Relaxed point defects in K2SiPdTe4 (I4/mcm)

Each is one defect in a periodic cell, named by the atoms that it adds and removes. Nearby atoms may have rearranged, and its site needn't be the most stable one. Unless it was free, the lattice is the bulk crystal's, which may come from another functional.

K in place of one Te atom (K17Pd8Si8Te31, charge +3), loosely relaxed in r2SCAN+rVV10:
64
Lattice="-8.2926 -8.2926 0 8.2926 -8.2926 0 0 0 14.5287" pbc="T T T"
Te 2.709 -7.1 1.82
Te 1.318 -2.817 1.823
Te -1.487 -13.957 1.885
Te 5.354 -9.704 1.859
Te -2.776 -9.535 1.909
Te -5.416 -6.897 1.882
Te -1.264 -5.39 1.869
K 1.124 -11.261 2.642
Si 4.138 -8.272 3.497
K 3.994 -4.048 3.525
K 0.045 -0.154 3.538
Si -4.105 -8.214 3.631
Si 0.042 -4.082 3.602
K -0.092 -8.028 3.741
K -3.933 -4.23 3.733
Si -0.965 -13.468 4.31
Te 5.42 -6.821 5.239
Te 1.263 -13.897 5.34
Te -1.379 -11.211 5.294
Te -5.424 -9.545 5.314
Te -1.268 -2.788 5.342
Te 2.939 -9.485 5.367
Te -2.84 -6.963 5.434
Te 1.344 -5.364 5.355
Pd 0.047 -12.436 7.216
Pd 0.043 -4.081 7.243
K -4.206 -12.309 7.269
K -8.222 -8.347 7.277
Pd -4.141 -8.279 7.28
Pd 4.328 -8.199 7.254
K 0.045 -8.141 7.307
K -4.019 -4.107 7.31
Te 1.378 -13.694 9.135
Te -1.219 -11.076 9.085
Te 2.971 -9.483 9.08
Te 1.349 -5.4 9.149
Te -1.269 -2.794 9.136
Te -5.434 -9.573 9.167
Te -2.821 -6.978 9.188
Te 5.563 -6.897 9.196
Si 0.018 -12.418 10.795
Si 0.045 -4.087 10.848
K 4.161 -12.381 10.869
K -4.163 -12.34 10.859
K -8.204 -8.323 10.873
Si -4.129 -8.282 10.895
K 0.041 -8.3 10.877
Si 4.231 -8.23 10.872
Te -1.317 -13.741 12.494
Te -1.277 -5.415 12.519
Te -2.835 -9.562 12.643
Te 5.477 -9.567 12.599
Te -5.422 -6.961 12.608
Te 2.864 -6.977 12.563
Te 1.33 -2.82 12.605
Te 1.151 -11.306 12.842
K -0.129 -8.083 14.4
K -3.945 -4.258 14.396
Pd -0.121 -12.752 14.518
K -4.169 -12.408 14.483
Pd 4.083 -8.355 14.468
K -8.24 -8.32 14.477
Pd -4.09 -8.212 14.526
Pd 0.006 -4.123 14.467

K in place of one Te atom (K17Pd8Si8Te31, charge -1), relaxed in r2SCAN+rVV10:
64
Lattice="-8.2926 -8.2926 0 8.2926 -8.2926 0 0 0 14.5287" pbc="T T T"
K -0.085 -16.344 0.025
K -3.91 -12.526 0.032
Pd 4.119 -8.313 0.036
K 1.921 -10.486 1.398
Te -2.784 -9.566 1.906
Te 2.763 -7.056 1.934
Te -5.42 -6.929 1.875
Te -1.295 -5.429 1.928
Te 1.329 -2.824 1.883
Te -1.16 -13.614 2.02
Te 5.376 -9.671 1.962
K -0.007 -16.471 3.632
K -4.043 -12.459 3.625
Si 0.299 -12.214 3.619
Si -4.105 -8.235 3.619
Si 0.037 -4.114 3.628
Si 4.104 -8.316 3.708
K -0.086 -8.291 3.773
K -4.196 -4.238 3.765
Te 2.754 -9.673 5.328
Te -5.438 -9.576 5.292
Te -1.296 -2.824 5.334
Te -1.293 -11.165 5.421
Te -2.828 -6.961 5.398
Te 5.426 -7.003 5.384
Te 1.33 -5.416 5.363
Te 1.286 -13.776 5.488
Pd -4.151 -8.292 7.245
K 0.002 -16.529 7.275
K 4.058 -12.459 7.313
K -4.066 -12.424 7.265
K -0.024 -8.376 7.308
Pd 4.101 -8.336 7.264
Pd 0.009 -4.129 7.252
Pd -0.005 -12.444 7.351
Te -5.458 -9.608 9.128
Te -1.316 -2.828 9.131
Te -1.315 -11.127 9.232
Te 2.831 -9.612 9.19
Te -2.849 -6.998 9.181
Te 5.421 -7.023 9.175
Te 1.319 -5.448 9.158
Te 1.298 -13.747 9.263
Si 0.038 -4.088 10.848
K 4.094 -12.398 10.883
Si -4.163 -8.323 10.877
K 0.027 -8.342 10.881
Si 4.137 -8.311 10.913
K 4.105 -4.132 10.875
K -0.006 -0.046 10.878
Si -0.067 -12.48 10.995
Te -1.523 -13.944 12.383
Te -1.285 -5.416 12.529
Te -2.859 -9.615 12.616
Te -5.469 -7.002 12.587
Te 2.819 -7.008 12.65
Te 1.301 -2.834 12.649
Te 1.281 -11.143 12.659
Te 5.429 -9.611 12.679
Pd -0.132 -12.605 14.372
K -0.217 -8.072 14.391
K -3.947 -4.352 14.39
Pd -4.112 -8.257 14.512
Pd -0.009 -4.148 14.519

K in place of one Te atom (K17Pd8Si8Te31, charge +2, atomic moments summing to 0.7 μB), loosely relaxed in r2SCAN+rVV10:
64
Lattice="-8.2926 -8.2926 0 8.2926 -8.2926 0 0 0 14.5287" pbc="T T T"
Te -1.413 -13.862 1.823
Te 2.726 -7.075 1.839
Te 1.33 -2.822 1.833
Te 5.361 -9.702 1.869
Te -2.772 -9.533 1.899
Te -5.396 -6.901 1.879
Te -1.268 -5.404 1.867
K 1.174 -11.227 2.563
Si 4.131 -8.284 3.516
K 4.033 -4.086 3.521
K 0.047 -0.112 3.519
Si -4.092 -8.216 3.632
Si 0.043 -4.1 3.599
K -0.072 -8.073 3.738
K -3.965 -4.222 3.739
Si -0.961 -13.421 4.268
Te 5.505 -6.911 5.243
Te 1.247 -13.855 5.349
Te -1.382 -11.189 5.315
Te -5.424 -9.555 5.301
Te 2.886 -9.524 5.325
Te -1.26 -2.796 5.338
Te -2.822 -6.955 5.429
Te 1.346 -5.377 5.36
Pd 0.043 -4.09 7.248
Pd 0.049 -12.408 7.252
K -4.162 -12.346 7.282
K -8.218 -8.314 7.285
Pd -4.134 -8.279 7.261
K 0.046 -8.202 7.317
Pd 4.242 -8.222 7.258
K -4.079 -4.115 7.317
Te -1.222 -11.083 9.13
Te 2.935 -9.525 9.116
Te -1.278 -2.801 9.137
Te 1.352 -13.677 9.172
Te -5.422 -9.575 9.154
Te -2.829 -6.988 9.191
Te 5.497 -6.954 9.188
Te 1.345 -5.412 9.156
K -4.15 -12.368 10.863
Si 0.021 -12.401 10.901
K 4.14 -12.374 10.888
K -8.233 -8.311 10.869
Si -4.135 -8.292 10.899
K 0.046 -8.316 10.889
Si 4.194 -8.267 10.905
Si 0.034 -4.096 10.852
Te -1.369 -13.788 12.476
Te -1.283 -5.419 12.533
Te -2.836 -9.586 12.633
Te 5.476 -9.577 12.624
Te -5.443 -6.964 12.597
Te 2.855 -6.973 12.585
Te 1.321 -2.82 12.604
Te 1.271 -11.157 12.756
K -0.087 -8.139 14.386
K -3.997 -4.222 14.385
Pd -0.112 -12.588 14.462
K -4.138 -12.422 14.466
K -8.258 -8.285 14.468
Pd 4.095 -8.339 14.491
Pd -4.096 -8.224 14.506
Pd 0.011 -4.127 14.476

K in place of one Pd atom (K17Pd7Si8Te32, charge -1), loosely relaxed in r2SCAN+rVV10:
64
Lattice="-8.2926 -8.2926 0 8.2926 -8.2926 0 0 0 14.5287" pbc="T T T"
K 8.16 -8.254 -0.001
Te -2.841 -9.589 1.905
Te 5.446 -9.587 1.932
Te -5.444 -6.983 1.875
Te 2.851 -6.999 1.909
Te -1.302 -5.457 1.884
Te 1.307 -2.851 1.912
Te -1.5 -13.947 2.27
Te 1.501 -10.941 2.272
Si 0.002 -12.447 3.619
Si -4.15 -8.278 3.631
Si -0.002 -4.164 3.63
K -0.018 -8.252 3.678
Si 4.143 -8.287 3.683
K -4.117 -4.176 3.674
K 4.107 -4.144 3.68
K 0.02 -0.031 3.68
Te -5.454 -9.593 5.346
Te -1.308 -2.85 5.346
Te 1.311 -13.749 5.377
Te -1.317 -11.13 5.355
Te 2.842 -9.594 5.397
Te -2.85 -6.986 5.371
Te 5.443 -6.991 5.409
Te 1.297 -5.455 5.377
K -0.021 -16.523 7.258
K -4.084 -12.463 7.262
Pd -0.001 -12.441 7.257
K 4.083 -12.42 7.259
K 0.018 -8.358 7.263
Pd -4.147 -8.295 7.255
Pd 4.144 -8.294 7.26
Pd -0.002 -4.147 7.262
Te -1.307 -11.133 9.142
Te -5.441 -9.6 9.145
Te 2.847 -9.594 9.114
Te 5.447 -6.995 9.123
Te -1.301 -2.839 9.147
Te 1.316 -13.747 9.162
Te -2.844 -7.002 9.172
Te 1.307 -5.444 9.178
K -0.021 -8.266 10.842
Si 4.149 -8.302 10.841
K -4.107 -4.156 10.84
K 4.117 -4.119 10.846
K 0.018 -0.045 10.84
Si -0.002 -12.437 10.901
Si -4.146 -8.31 10.892
Si -0.003 -4.131 10.893
Te -1.499 -13.944 12.249
Te 1.501 -10.941 12.25
Te -2.844 -9.606 12.644
Te 5.443 -9.589 12.613
Te -5.456 -6.994 12.613
Te 2.845 -6.996 12.586
Te -1.31 -5.445 12.611
Te 1.298 -2.839 12.639
K -0.031 -12.41 14.525
K 4.106 -12.305 14.524
Pd -4.147 -8.294 14.52
K 0.131 -8.325 14.522
Pd 4.144 -8.293 14.523
K 4.176 -4.284 14.525
Pd -0.002 -4.147 14.526

Pd in place of one Te atom (K16Pd9Si8Te31, charge -2), relaxed in r2SCAN+rVV10:
64
Lattice="-8.2926 -8.2926 0 8.2926 -8.2926 0 0 0 14.5287" pbc="T T T"
K -0.093 -16.423 0.031
K -3.988 -12.531 0.033
K -0.02 -8.354 0.001
Pd 4.094 -8.342 0.002
Pd -0.011 -4.155 0.009
Pd 1.312 -11.135 1.794
Te -2.829 -9.607 1.907
Te 5.386 -9.639 1.921
Te 2.796 -7.052 1.895
Te -5.461 -6.975 1.87
Te -1.318 -5.464 1.909
Te 1.305 -2.847 1.924
Te -1.187 -13.628 2.005
Si 0.308 -12.152 3.511
K -0.028 -16.494 3.635
K -4.078 -12.478 3.63
K 4.012 -12.424 3.605
K 0.021 -8.407 3.61
Si -4.136 -8.26 3.603
Si -0.01 -4.161 3.632
Si 4.094 -8.329 3.667
Te 2.772 -9.657 5.324
Te -5.442 -9.574 5.319
Te -2.833 -6.953 5.325
Te -1.325 -2.839 5.334
Te 1.33 -13.704 5.396
Te -1.256 -11.122 5.368
Te 5.411 -7.011 5.367
Te 1.295 -5.46 5.364
Pd -4.134 -8.266 7.237
K -0.005 -16.5 7.253
K -4.059 -12.438 7.251
Pd 0.037 -12.404 7.288
K 4.098 -12.442 7.26
K -0.009 -8.338 7.256
Pd 4.112 -8.321 7.269
Pd -0.008 -4.143 7.254
Te -5.439 -9.597 9.126
Te 1.323 -13.719 9.22
Te -1.285 -11.113 9.196
Te 2.826 -9.617 9.195
Te -2.827 -6.978 9.173
Te 5.457 -6.986 9.195
Te 1.306 -5.439 9.175
Te -1.302 -2.837 9.153
K -4.145 -12.435 10.891
K 4.122 -12.413 10.902
Si -4.143 -8.307 10.873
K 0.016 -8.318 10.9
Si 4.149 -8.299 10.889
Si 0.004 -4.127 10.901
K -0.006 -0.007 10.892
Si 0.01 -12.413 10.975
Te -1.394 -13.819 12.497
Te -2.85 -9.611 12.61
Te 5.443 -9.607 12.64
Te -5.461 -7.001 12.584
Te 2.828 -6.993 12.615
Te -1.314 -5.45 12.606
Te 1.301 -2.84 12.65
Te 1.335 -11.092 12.714
Pd -0.045 -12.484 14.463
K 4.071 -12.452 14.526
Pd -4.139 -8.29 14.514

Pd in place of one Te atom (K16Pd9Si8Te31, charge -1, atomic moments summing to 0.7 μB), relaxed in r2SCAN+rVV10:
64
Lattice="-8.2926 -8.2926 0 8.2926 -8.2926 0 0 0 14.5287" pbc="T T T"
K -0.065 -16.487 0.025
K -4.054 -12.502 0.027
Pd -0.039 -12.483 0.015
Pd 4.095 -8.345 0.007
Pd -0.011 -4.153 0.007
Pd 1.318 -11.13 1.836
Te -2.837 -9.595 1.9
Te 5.389 -9.646 1.922
Te 2.787 -7.06 1.893
Te -5.449 -6.983 1.868
Te -1.308 -5.462 1.906
Te 1.305 -2.847 1.92
Te -1.265 -13.71 1.993
Si 0.223 -12.235 3.455
K -0.019 -16.532 3.637
K -4.112 -12.468 3.635
K 4.052 -12.432 3.616
K 0.015 -8.368 3.618
Si -4.132 -8.26 3.612
Si -0.005 -4.158 3.635
Si 4.105 -8.32 3.656
Te 1.309 -13.678 5.342
Te -1.24 -11.134 5.307
Te -5.446 -9.579 5.32
Te 2.798 -9.63 5.347
Te -2.825 -6.956 5.337
Te -1.318 -2.839 5.34
Te 5.415 -7.013 5.372
Te 1.299 -5.454 5.369
K 0.009 -16.507 7.248
K -4.07 -12.426 7.246
Pd -4.132 -8.269 7.228
Pd 0.034 -12.398 7.256
K 4.11 -12.445 7.254
K -0.016 -8.327 7.252
Pd 4.119 -8.318 7.279
Pd -0.001 -4.138 7.26
Te -5.43 -9.584 9.124
Te 1.318 -13.698 9.209
Te -1.27 -11.114 9.184
Te 2.828 -9.616 9.195
Te -2.835 -6.985 9.172
Te 5.452 -6.991 9.177
Te 1.309 -5.437 9.18
Te -1.297 -2.83 9.154
K -4.137 -12.435 10.893
K 4.128 -12.409 10.906
Si -4.144 -8.302 10.881
K 0.02 -8.316 10.906
Si 4.15 -8.298 10.893
K 8.283 -8.288 10.894
Si 0.002 -4.125 10.898
Si 0.008 -12.41 10.969
Te -1.352 -13.78 12.572
Te -2.845 -9.609 12.614
Te 5.445 -9.599 12.64
Te -5.466 -6.992 12.587
Te 2.834 -6.994 12.617
Te -1.311 -5.447 12.605
Te 1.322 -11.105 12.748
Te 1.297 -2.84 12.651
Pd -4.14 -8.287 14.499
K -0.044 -8.311 14.514
K -4.175 -4.181 14.51

Pd in place of one K atom (K15Pd9Si8Te32, charge +1), relaxed in r2SCAN+rVV10:
64
Lattice="-8.2926 -8.2926 0 8.2926 -8.2926 0 0 0 14.5287" pbc="T T T"
Pd -4.157 -8.249 0.019
K -0.018 -16.395 0.125
Pd -0.121 -3.97 0.255
Te 5.336 -9.615 1.717
Te 2.734 -6.889 1.75
Te -1.347 -13.689 1.852
Te 1.289 -11.145 1.931
Te -2.914 -9.6 1.933
Te -5.519 -7.014 1.912
Te -1.342 -5.507 2.016
Te 0.806 -2.551 2.353
Si 3.932 -8.366 3.394
Si -0.024 -12.499 3.624
Si -4.204 -8.271 3.647
K -0.067 -8.345 3.638
K -4.214 -4.214 3.633
K 4.09 -4.164 3.632
Pd -1.149 -1.165 3.656
Si -0.085 -4.381 3.878
Te 5.753 -7.517 4.955
Te 2.784 -9.637 5.228
Te 1.242 -13.817 5.349
Te -1.336 -11.207 5.349
Te -5.433 -9.576 5.404
Te -2.85 -6.981 5.366
Te 1.385 -5.569 5.539
Te -1.345 -2.994 5.562
Pd 4.322 -8.428 7.029
K -8.134 -8.311 7.171
Pd 0.023 -12.455 7.256
K 4.03 -12.517 7.286
K -4.099 -12.366 7.32
Pd -4.096 -8.271 7.295
K -0.068 -8.316 7.287
Pd 0.176 -4.106 7.439
Te 5.559 -7.004 8.927
Te 2.897 -9.524 8.984
Te -1.239 -11.104 9.149
Te 1.346 -13.722 9.189
Te -5.396 -9.561 9.191
Te -2.79 -6.934 9.204
Te -1.18 -2.82 9.29
Te 1.389 -5.396 9.411
Si 4.21 -8.213 10.696
Si 0.053 -12.39 10.892
K 4.19 -12.371 10.896
K -4.042 -12.318 10.903
K 0.004 -8.297 10.898
K -8.231 -8.232 10.902
Si -4.105 -8.243 10.913
Si 0.082 -4.045 11.111
Te 2.875 -6.907 12.41
Te 5.451 -9.464 12.513
Te -1.288 -13.691 12.585
Te 1.344 -11.094 12.633
Te -5.432 -6.941 12.612
Te -2.817 -9.531 12.658
Te -1.245 -5.366 12.796
Te 1.282 -2.713 12.906
Pd 4.189 -8.104 14.375
K -4.097 -12.367 14.483
Pd -0.015 -12.383 14.51
K -0.026 -8.341 14.521
K -4.219 -4.223 14.5

Pd in place of one Si atom (K16Pd9Si7Te32, charge -2), loosely relaxed in r2SCAN+rVV10:
64
Lattice="-8.2926 -8.2926 0 8.2926 -8.2926 0 0 0 14.5287" pbc="T T T"
K -0.079 -16.346 0.041
K 0.073 -8.531 0.045
Pd 4.16 -8.293 0.047
Pd -0.007 -4.141 0.02
Te -1.472 -13.432 1.674
Te 1.466 -11.406 1.754
Te -5.415 -6.943 1.844
Te -2.881 -9.638 1.887
Te 2.811 -7.036 1.941
Te -1.259 -5.52 1.901
Te 1.269 -2.793 1.933
Te 5.521 -9.536 1.969
K -0.001 -16.098 3.63
Pd 0.016 -12.574 3.631
K -0.001 -8.736 3.629
Si -4.158 -8.28 3.573
K -4.155 -4.164 3.63
Si -0.001 -4.168 3.624
K 4.154 -4.162 3.632
Si 4.156 -8.28 3.681
Te -5.517 -9.535 5.29
Te -2.814 -7.042 5.317
Te -1.262 -2.803 5.328
Te 2.886 -9.637 5.374
Te 5.411 -6.946 5.414
Te 1.245 -5.509 5.363
Te -1.454 -11.426 5.499
Te 1.487 -13.455 5.593
K 0.077 -16.355 7.222
K -0.077 -8.541 7.211
Pd -4.162 -8.292 7.218
Pd 4.143 -8.304 7.295
K -4.018 -4.133 7.304
Pd 0.005 -4.139 7.259
K 4.054 -4.132 7.301
Pd -0.007 -12.413 7.441
Te -5.484 -9.574 9.126
Te -2.814 -7.017 9.135
Te -1.255 -2.783 9.146
Te 2.847 -9.619 9.191
Te 5.434 -6.987 9.205
Te 1.278 -5.475 9.177
Te 1.38 -13.739 9.276
Te -1.407 -11.102 9.278
K 0.001 -16.55 10.897
Si 0.002 -12.409 10.892
Si -4.141 -8.307 10.861
K 0 -8.308 10.896
Si 4.142 -8.308 10.923
K -4.071 -4.139 10.889
Si 0 -4.122 10.889
K 4.074 -4.138 10.9
Te -1.376 -13.733 12.514
Te 1.411 -11.096 12.501
Te -2.849 -9.614 12.595
Te -5.429 -6.989 12.585
Te -1.268 -5.468 12.613
Te 1.246 -2.796 12.646
Te 5.483 -9.57 12.663
Te 2.819 -7.019 12.651
Pd 0.01 -12.396 14.344
Pd -4.141 -8.304 14.499
K -4.05 -4.131 14.485
K 4.022 -4.134 14.483

Pd in place of one Si atom (K16Pd9Si7Te32, charge -1, atomic moments summing to 0.6 μB), relaxed in r2SCAN+rVV10:
64
Lattice="-8.2926 -8.2926 0 8.2926 -8.2926 0 0 0 14.5287" pbc="T T T"
K -0.038 -16.462 0.004
K 0.03 -8.406 0.007
Pd -0.004 -4.138 0.012
Pd 4.159 -8.287 0.051
Te -1.373 -13.541 1.651
Te 1.295 -11.33 1.751
Te -5.43 -6.961 1.84
Te -2.855 -9.628 1.887
Te 2.831 -7.008 1.941
Te -1.275 -5.488 1.903
Te 1.287 -2.812 1.933
Te 5.481 -9.567 1.972
K 0 -16.288 3.63
Pd 0.018 -12.62 3.632
K -4.072 -12.454 3.632
K 4.071 -12.451 3.627
K 0 -8.544 3.631
Si -4.148 -8.278 3.57
Si 0 -4.161 3.63
Si 4.148 -8.278 3.683
Te -5.473 -9.563 5.289
Te -2.836 -7.016 5.32
Te -1.287 -2.814 5.327
Te 2.86 -9.623 5.373
Te 5.427 -6.967 5.419
Te 1.274 -5.488 5.359
Te -1.288 -11.34 5.501
Te 1.388 -13.558 5.619
K -0.032 -8.413 7.248
Pd -4.156 -8.29 7.219
K 0.036 -16.469 7.257
Pd 4.138 -8.303 7.298
K -4.061 -4.133 7.3
Pd 0.004 -4.139 7.25
K 4.11 -4.121 7.286
Pd 0.014 -12.405 7.487
Te -5.468 -9.585 9.119
Te -2.823 -7.005 9.138
Te -1.266 -2.806 9.144
Te 2.845 -9.611 9.188
Te 5.435 -6.991 9.203
Te 1.292 -5.453 9.172
Te 1.379 -13.762 9.299
Te -1.39 -11.08 9.278
Si 0 -12.41 10.894
Si -4.143 -8.307 10.856
K -0.001 -8.278 10.894
Si 4.141 -8.306 10.926
K -4.076 -4.133 10.891
Si 0.001 -4.124 10.893
K 4.078 -4.134 10.897
K 0.001 -0.002 10.896
Te -1.378 -13.761 12.491
Te 1.393 -11.076 12.503
Te -2.852 -9.607 12.599
Te -5.429 -6.995 12.587
Te -1.288 -5.451 12.615
Te 1.267 -2.807 12.644
Te 5.463 -9.577 12.669
Te 2.83 -7.008 12.652
Pd -0.013 -12.396 14.298
Pd -4.138 -8.304 14.499
K -4.111 -4.122 14.502
K 4.065 -4.133 14.491

Si in place of one Pd atom (K16Pd7Si9Te32, charge +2), loosely relaxed in r2SCAN+rVV10:
64
Lattice="-8.2926 -8.2926 0 8.2926 -8.2926 0 0 0 14.5287" pbc="T T T"
K 3.974 -4.106 0.009
K 0.047 -0.163 0.017
Te 1.307 -11.149 1.829
Te -1.313 -13.748 1.92
Te -2.842 -9.591 1.91
Te 5.451 -9.597 1.914
Te -5.436 -6.992 1.885
Te 2.837 -7 1.891
Te -1.288 -5.445 1.899
Te 1.297 -2.855 1.93
Si -4.144 -8.283 3.641
Si 4.15 -8.282 3.619
K -0.022 -8.223 3.648
K -4.083 -4.183 3.643
K 4.1 -4.138 3.649
Si 0.009 -12.444 3.672
Si 0.001 -4.161 3.651
K 0.023 -0.037 3.655
Te -1.308 -11.117 5.334
Te -5.453 -9.598 5.345
Te 2.836 -9.601 5.322
Te 1.324 -13.745 5.365
Te -2.845 -6.988 5.374
Te 5.449 -6.982 5.353
Te 1.306 -5.454 5.378
Te -1.309 -2.847 5.351
Pd -0.003 -12.441 7.256
Pd -4.146 -8.297 7.254
Pd 4.127 -8.272 7.261
K 0.007 -8.245 7.264
K 4.106 -4.161 7.253
K -4.103 -4.141 7.268
Pd 0.001 -4.148 7.26
K -0.005 -0.051 7.253
Te -5.443 -9.601 9.142
Te -1.303 -2.842 9.143
Te 1.299 -13.76 9.186
Te -1.326 -11.139 9.151
Te 2.838 -9.594 9.168
Te -2.847 -6.998 9.172
Te 5.461 -6.989 9.201
Te 1.308 -5.446 9.173
Si -0.011 -12.43 10.852
Si -4.15 -8.31 10.882
K -0.026 -8.255 10.869
Si 4.143 -8.303 10.905
K -4.1 -4.154 10.874
Si -0.002 -4.133 10.874
K 4.087 -4.116 10.88
K 0.024 -0.077 10.874
Te 1.307 -11.119 12.601
Te -2.853 -9.607 12.632
Te 5.448 -9.592 12.632
Te -5.456 -6.998 12.608
Te 2.838 -6.987 12.607
Te -1.3 -5.44 12.593
Te 1.29 -2.847 12.622
Te -1.307 -13.732 12.692
Si -0.012 -12.428 14.524
Pd -4.147 -8.298 14.519
Pd 4.143 -8.294 14.524
K -0.053 -8.134 14.504
K -3.981 -4.194 14.509
Pd 0.002 -4.148 14.524

One K vacancy (K31Pd16Si16Te64, charge -1), relaxed in r2SCAN+rVV10:
127
Lattice="-16.5853 0 0 0 -16.5853 0 -8.2926 -8.2926 14.5287" pbc="T T T"
Pd -4.198 -16.572 0.004
K -4.152 -12.457 0.002
K -12.458 -12.434 0
Pd -8.289 -12.432 -0.001
Pd -12.436 -8.297 0
K -8.293 -8.293 0
Pd -4.152 -8.289 0.001
K 0.001 -8.293 -0.001
Pd -8.297 -4.152 0
K -4.128 -4.151 -0.001
Pd -12.389 -0.012 0
K -8.293 0 0
Te -13.703 -15.284 1.864
Te -5.48 -15.268 1.91
Te -9.591 -13.738 1.908
Te -1.295 -13.711 1.876
Te -15.27 -11.112 1.918
Te -6.985 -11.133 1.908
Te -11.131 -9.595 1.924
Te -2.85 -9.591 1.924
Te -13.734 -6.989 1.893
Te -5.455 -6.986 1.895
Te -9.595 -5.461 1.908
Te -1.31 -5.481 1.925
Te -15.285 -2.884 1.876
Te -6.99 -2.853 1.906
Te -11.108 -1.31 1.94
Te -2.877 -1.299 1.893
K -16.575 -16.58 3.332
K -8.283 -16.575 3.641
Si -4.172 -16.602 3.614
Si -12.429 -16.549 3.619
K -12.454 -12.457 3.629
K -4.137 -12.454 3.631
Si -16.604 -12.429 3.615
Si -8.286 -12.44 3.635
K -16.575 -8.283 3.639
Si -12.441 -8.281 3.637
Si -4.161 -8.284 3.638
Si -16.551 -4.173 3.618
Si -8.284 -4.163 3.635
K -12.462 -4.143 3.629
K -4.145 -4.138 3.632
K -8.285 -8.285 3.654
Te -17.858 -19.419 5.317
Te -9.597 -19.434 5.341
Te -13.749 -17.858 5.334
Te -19.428 -15.306 5.33
Te -15.308 -13.746 5.345
Te -5.462 -17.889 5.37
Te -11.127 -15.271 5.372
Te -6.988 -13.734 5.375
Te -17.894 -11.122 5.354
Te -9.597 -11.133 5.351
Te -13.739 -9.592 5.362
Te -5.457 -9.593 5.368
Te -19.436 -6.983 5.361
Te -11.137 -6.981 5.366
Te -15.274 -5.462 5.386
Te -6.99 -5.454 5.38
K -16.588 -16.587 7.155
Pd -12.438 -16.588 7.26
K -8.292 -16.585 7.264
Pd -4.146 -16.586 7.26
Pd -16.587 -12.439 7.257
K -12.441 -12.439 7.265
Pd -8.292 -12.437 7.269
K -4.146 -12.437 7.264
Pd -20.732 -8.293 7.271
K -16.586 -8.291 7.264
Pd -12.44 -8.29 7.27
Pd -16.584 -4.144 7.258
K -12.441 -4.148 7.264
Pd -8.295 -4.147 7.267
K -4.147 -4.147 7.263
K -8.292 -8.292 7.372
Te -17.89 -19.424 9.147
Te -9.602 -19.417 9.143
Te -13.743 -17.897 9.163
Te -5.442 -17.894 9.17
Te -19.422 -15.284 9.161
Te -11.14 -15.286 9.169
Te -6.986 -13.754 9.175
Te -15.281 -13.743 9.175
Te -17.891 -11.141 9.153
Te -9.569 -11.133 9.184
Te -13.752 -9.605 9.158
Te -5.452 -9.572 9.199
Te -19.416 -6.987 9.158
Te -11.13 -7.019 9.196
Te -7.023 -5.456 9.211
Te -15.284 -5.442 9.186
K -20.736 -20.741 10.896
Si -16.597 -20.715 10.894
K -12.42 -20.735 10.899
Si -8.328 -20.705 10.913
Si -20.717 -16.593 10.891
K -16.595 -16.592 10.873
Si -12.439 -16.597 10.892
K -8.304 -16.594 10.888
K -20.741 -12.423 10.898
Si -16.592 -12.436 10.892
K -12.425 -12.418 10.9
Si -8.276 -12.449 10.916
Si -20.706 -8.276 10.914
K -16.595 -8.3 10.889
Si -12.45 -8.327 10.912
K -8.303 -8.296 11.195
Te -22.001 -23.58 12.637
Te -13.772 -23.567 12.592
Te -17.89 -22.024 12.623
Te -23.567 -19.393 12.604
Te -15.286 -19.414 12.618
Te -19.425 -17.891 12.635
Te -11.145 -17.889 12.637
Te -22.03 -15.286 12.605
Te -13.748 -15.282 12.605
Te -9.612 -13.768 12.609
Te -17.893 -13.743 12.62
Te -15.288 -11.138 12.62
Te -19.399 -9.608 12.621
Te -9.597 -21.996 12.652
Te -23.583 -11.164 12.651
Te -11.176 -9.592 12.668
Pd -24.867 -20.682 14.526
Pd -8.306 -12.488 14.527
K -20.728 -12.42 14.526
